Relaxed structures from a DFT study of these cases:
- the reaction Hf* + F* + HBr(g) → HfBr* + HF(g) at a top Hf atom (originally bonded to 6 F) on amorphous HfF4
- the reaction HfBr* + 3 F* → Hf vacancy + HfF3Br(g) at a top Hf atom (originally bonded to 6 F) on amorphous HfF4
- the reaction Hf* + 4 F* → Hf vacancy + HfF4(g) at a top Hf atom (originally bonded to 6 F) on amorphous HfF4
- the reaction Hf* + 4 F* + HBr(g) → Hf vacancy + HfF3Br(g) + HF(g) at a top Hf atom (originally bonded to 6 F) on amorphous HfF4
- the reaction Hf* + F* + SiBr4(g) → HfBr* + SiFBr3(g) at a top Hf atom (originally bonded to 6 F) on amorphous HfF4
- the reaction Hf* + 4 F* + SiBr4(g) → Hf vacancy + HfF3Br(g) + SiFBr3(g) at a top Hf atom (originally bonded to 6 F) on amorphous HfF4
- a top Hf atom (originally bonded to 6 F) carrying 1 Br (the surface has 1 F fewer) on amorphous HfF4

They can include metastable forms and reference structures, such as a clean host or a free molecule. Learned potentials proposed many of the starting structures, and made any amorphous part.

A slab (80 F and 20 Hf atoms), relaxed in r2SCAN+rVV10 with the first 41 atoms held:
100
Lattice="11.8 0 0 0 11.8 0 0 0 30" pbc="T T F"
F 5.717 9.584 6
F 1.492 7.548 6.907
F 9.397 2.659 7.144
F 1.214 11.111 7.293
F 5.964 4.958 7.647
F 2.848 3.16 7.697
F 9.274 11.02 7.718
F 5.382 11.571 7.737
F 3.58 6.214 7.822
F 3.494 8.928 7.803
Hf 5.394 9.531 7.841
F 5.854 7.575 8.051
F 11.416 1.073 8.326
F 5.754 2.096 8.572
F 0.294 3.442 8.555
F 7.288 9.639 8.612
F 8.407 6.707 8.658
Hf 2.073 7.484 8.687
Hf 10.201 2.698 8.822
F 10.072 4.825 8.817
F 11.653 7.276 8.796
F 3.118 0.094 8.944
F 1.584 5.478 9.087
Hf 5.205 5.897 9.073
Hf 1.021 11.507 9.11
F 1.482 9.423 9.271
Hf 2.189 3.504 9.42
Hf 8.826 10.73 9.517
Hf 5.036 0.693 9.615
F 9.318 0.978 9.594
F 9.474 8.8 9.646
Hf 9.971 6.732 9.745
F 4.931 10.3 9.732
F 11.016 10.793 9.744
F 8.427 3.249 9.844
F 3.878 7.447 9.807
F 1.375 1.622 9.867
F 7.02 11.754 9.894
F 3.743 4.77 10.005
F 3.712 2.307 10.123
F 6.196 4.356 10.172
F 6.211 6.817 10.65
F 10.838 2.666 10.882
F 1.707 7.239 10.856
F 10.904 5.297 10.998
F 5.985 1.871 11.12
F 1.52 11.353 11.168
F 1.212 3.721 11.294
F 8.666 6.471 11.29
F 4.03 0.191 11.39
F 11.124 7.665 11.473
F 7.344 8.891 11.526
Hf 7.241 3.379 11.576
F 8.989 11.061 11.584
F 8.413 1.7 11.856
F 9.068 4.072 12.215
F 2.029 9.356 12.236
Hf 11.269 3.902 12.442
F 6.744 5.143 12.489
Hf 7.182 7.257 12.512
F 4.444 9.907 12.581
F 3.943 3.37 12.742
F 0.834 5.614 12.739
Hf 1.04 7.617 12.685
Hf 2.777 11.234 12.784
F 2.161 1.381 12.875
F 10.973 11.575 12.902
F 5.165 7.281 13.015
F 7.084 11.778 13.219
Hf 9.16 0.509 13.283
F 9.14 7.932 13.25
F 10.353 2.272 13.362
F 6.621 2.64 13.416
F 11.688 9.158 13.422
F 4.256 0.543 13.82
F 0.83 3.316 13.826
F 2.746 7.625 13.799
F 10.411 5.097 13.97
F 6.771 8.586 14.107
F 1.178 11.234 14.142
Hf 2.874 2.883 14.289
F 7.935 6.261 14.347
Hf 4.722 8.839 14.35
F 9.166 10.506 14.267
F 0.033 7.054 14.501
F 3.147 10.084 14.595
Hf 6.056 0.955 14.742
F 8.127 1.328 14.881
Hf 9.827 6.853 14.862
Hf 11.214 10.521 14.875
F 5.614 10.627 14.995
F 2.75 4.565 15.147
F 10.465 0.518 15.187
F 4.793 2.521 15.152
F 2.371 1.54 15.566
F 10.24 8.72 15.568
F 4.612 7.963 16.004
F 0.25 10.361 16.544
F 6.241 0.804 16.595
F 9.547 6.245 16.606

A slab (80 F and 20 Hf atoms), relaxed in r2SCAN+rVV10 with the first 41 atoms held:
100
Lattice="11.8 0 0 0 11.8 0 0 0 30" pbc="T T F"
F 5.717 9.584 6
F 1.492 7.548 6.907
F 9.397 2.659 7.144
F 1.214 11.111 7.293
F 5.964 4.958 7.647
F 2.848 3.16 7.697
F 9.274 11.02 7.718
F 5.382 11.571 7.737
F 3.58 6.214 7.822
F 3.494 8.928 7.803
Hf 5.394 9.531 7.841
F 5.854 7.575 8.051
F 11.416 1.073 8.326
F 5.754 2.096 8.572
F 0.294 3.442 8.555
F 7.288 9.639 8.612
F 8.407 6.707 8.658
Hf 2.073 7.484 8.687
Hf 10.201 2.698 8.822
F 10.072 4.825 8.817
F 11.653 7.276 8.796
F 3.118 0.094 8.944
F 1.584 5.478 9.087
Hf 5.205 5.897 9.073
Hf 1.021 11.507 9.11
F 1.482 9.423 9.271
Hf 2.189 3.504 9.42
Hf 8.826 10.73 9.517
Hf 5.036 0.693 9.615
F 9.318 0.978 9.594
F 9.474 8.8 9.646
Hf 9.971 6.732 9.745
F 4.931 10.3 9.732
F 11.016 10.793 9.744
F 8.427 3.249 9.844
F 3.878 7.447 9.807
F 1.375 1.622 9.867
F 7.02 11.754 9.894
F 3.743 4.77 10.005
F 3.712 2.307 10.123
F 6.196 4.356 10.172
F 6.169 6.847 10.633
F 1.495 7.395 10.743
F 10.833 2.778 10.848
F 10.997 5.398 10.996
F 1.673 11.158 11.103
F 6.016 1.914 11.163
F 1.314 3.726 11.304
F 8.693 6.615 11.277
F 4.084 0.221 11.475
F 7.475 8.969 11.464
Hf 7.346 3.407 11.553
F 9.031 11.101 11.569
F 11.072 7.785 11.678
F 8.409 1.656 12.034
F 11.323 0.464 12.086
F 9.156 4.068 12.159
F 6.956 5.173 12.441
Hf 11.317 3.991 12.507
Hf 7.131 7.354 12.483
F 3.019 6.909 12.578
F 2.077 9.236 12.618
Hf 1.005 7.53 12.676
F 0.927 5.574 12.775
Hf 2.776 11.183 12.776
F 4.44 10.009 12.852
Hf 9.719 0.505 13.106
F 2.253 1.35 13.051
F 3.898 4.425 13.336
F 5.351 6.738 13.319
F 10.479 2.388 13.5
F 6.698 2.889 13.498
F 4.47 1.419 13.796
F 1.064 3.333 13.82
F 8.481 7.145 13.779
F 9.846 10.375 13.755
F 1.003 11.039 13.838
F 10.636 5.089 13.901
F 6.535 8.859 13.875
F 6.352 11.461 13.93
F 11.714 8.58 14.115
Hf 2.976 2.806 14.41
Hf 3.693 6.241 14.441
F 8.265 1.039 14.548
F 1.804 7.052 14.642
F 3.366 10.963 14.763
F 3.997 8.332 14.857
Hf 5.223 9.997 14.899
F 10.815 0.371 14.992
Hf 6.28 1.54 14.997
Hf 11.396 10.247 15.257
F 2.68 4.648 15.366
F 4.801 2.973 15.477
F 2.343 1.815 15.863
F 4.907 6.047 15.866
F 5.356 0.04 16.036
F 1.074 10.149 16.426
F 5.92 9.324 16.501
F 10.066 9.706 16.467
F 7.048 2.153 16.586
